Relaxed crystal structures

Tl2Be5S6 (P-4m2), relaxed in r2SCAN:
{"group": "P-4m2", "cell": {"a": 6.13, "c": 6.239}, "sites": [["Tl", "2g", 0, 0.5, 0.7953], ["Be", "1d", 0, 0, 0.5], ["Be", "4k", 0.2354, 0.5, 0.2763], ["S", "4j", 0.256, 0, 0.723], ["S", "1b", 0.5, 0.5, 0], ["S", "1c", 0.5, 0.5, 0.5]]}

Tl2Be3S4 (C222), relaxed in r2SCAN:
{"group": "C222", "cell": {"a": 13.241, "b": 5.116, "c": 5.113}, "sites": [["Be", "2b", 0, 0.5, 0], ["Be", "2c", 0.5, 0, 0.5], ["Be", "2d", 0, 0, 0.5], ["S", "8l", 0.0878, 0.2581, 0.2589], ["Tl", "4k", 0.25, 0.25, 0.748]]}

AgBe2AlS4 (R3m), relaxed in r2SCAN:
{"group": "R3m", "cell": {"a": 3.475, "c": 37.793}, "sites": [["Al", "3a", 0, 0, 0], ["Ag", "3a", 0, 0, 0.1618], ["Be", "3a", 0, 0, 0.4231], ["Be", "3a", 0, 0, 0.5764], ["S", "3a", 0, 0, 0.3681], ["S", "3a", 0, 0, 0.6326], ["S", "3a", 0, 0, 0.7763], ["S", "3a", 0, 0, 0.2258]]}

AgBe3ScS5 (P3m1), relaxed in r2SCAN:
{"group": "P3m1", "cell": {"a": 3.545, "c": 15.505}, "sites": [["Sc", "1a", 0, 0, 0], ["S", "1b", "1/3", "2/3", 0.0977], ["Ag", "1c", "2/3", "1/3", 0.2128], ["S", "1c", "2/3", "1/3", 0.3683], ["Be", "1a", 0, 0, 0.4097], ["S", "1a", 0, 0, 0.5471], ["Be", "1b", "1/3", "2/3", 0.5895], ["S", "1b", "1/3", "2/3", 0.7267], ["Be", "1c", "2/3", "1/3", 0.7682], ["S", "1c", "2/3", "1/3", 0.905]]}

AgBe3AlS5 (P3m1), relaxed in r2SCAN:
{"group": "P3m1", "cell": {"a": 3.468, "c": 15.344}, "sites": [["Al", "1a", 0, 0, 0], ["S", "1b", "1/3", "2/3", 0.0894], ["Ag", "1c", "2/3", "1/3", 0.2115], ["S", "1c", "2/3", "1/3", 0.3693], ["Be", "1a", 0, 0, 0.4125], ["S", "1a", 0, 0, 0.5515], ["Be", "1b", "1/3", "2/3", 0.5956], ["S", "1b", "1/3", "2/3", 0.7345], ["Be", "1c", "2/3", "1/3", 0.7781], ["S", "1c", "2/3", "1/3", 0.9164]]}

AgBe3AlS5 (P31m), relaxed in r2SCAN:
{"group": "P31m", "cell": {"a": 6.021, "c": 15.435}, "sites": [["Ag", "3c", 0.4658, 0, 0], ["Be", "1a", 0, 0, 0.1882], ["Be", "2b", "1/3", "2/3", 0.1953], ["Be", "3c", 0.3322, 0, 0.5558], ["Be", "3c", 0.668, 0, 0.3746], ["Al", "1a", 0, 0, 0.7781], ["Al", "2b", "1/3", "2/3", 0.7753], ["S", "1a", 0, 0, 0.3276], ["S", "2b", "1/3", "2/3", 0.3313], ["S", "3c", 0.3308, 0, 0.6923], ["S", "3c", 0.3372, 0, 0.1487], ["S", "3c", 0.6625, 0, 0.862], ["S", "3c", 0.6668, 0, 0.5116]]}

AgBe2AlS4 (R3m), relaxed in PBEsol:
{"group": "R3m", "cell": {"a": 3.453, "c": 37.158}, "sites": [["Al", "3a", 0, 0, 0], ["Ag", "3a", 0, 0, 0.752], ["Be", "3a", 0, 0, 0.1672], ["Be", "3a", 0, 0, 0.5754], ["S", "3a", 0, 0, 0.3707], ["S", "3a", 0, 0, 0.8164], ["S", "3a", 0, 0, 0.2244], ["S", "3a", 0, 0, 0.6322]]}

LuAgBe3S5 (R3m), relaxed in r2SCAN:
{"group": "R3m", "cell": {"a": 3.591, "c": 46.805}, "sites": [["Ag", "3a", 0, 0, 0], ["Be", "3a", 0, 0, 0.1832], ["Be", "3a", 0, 0, 0.4577], ["Be", "3a", 0, 0, 0.7317], ["Lu", "3a", 0, 0, 0.9285], ["S", "3a", 0, 0, 0.0515], ["S", "3a", 0, 0, 0.2285], ["S", "3a", 0, 0, 0.503], ["S", "3a", 0, 0, 0.6296], ["S", "3a", 0, 0, 0.7772]]}

AgBe3ScS5 (R3m), relaxed in r2SCAN:
{"group": "R3m", "cell": {"a": 3.539, "c": 46.5}, "sites": [["Ag", "3a", 0, 0, 0], ["Be", "3a", 0, 0, 0.1854], ["Be", "3a", 0, 0, 0.4591], ["Be", "3a", 0, 0, 0.7325], ["Sc", "3a", 0, 0, 0.9293], ["S", "3a", 0, 0, 0.0519], ["S", "3a", 0, 0, 0.231], ["S", "3a", 0, 0, 0.5048], ["S", "3a", 0, 0, 0.6288], ["S", "3a", 0, 0, 0.7782]]}
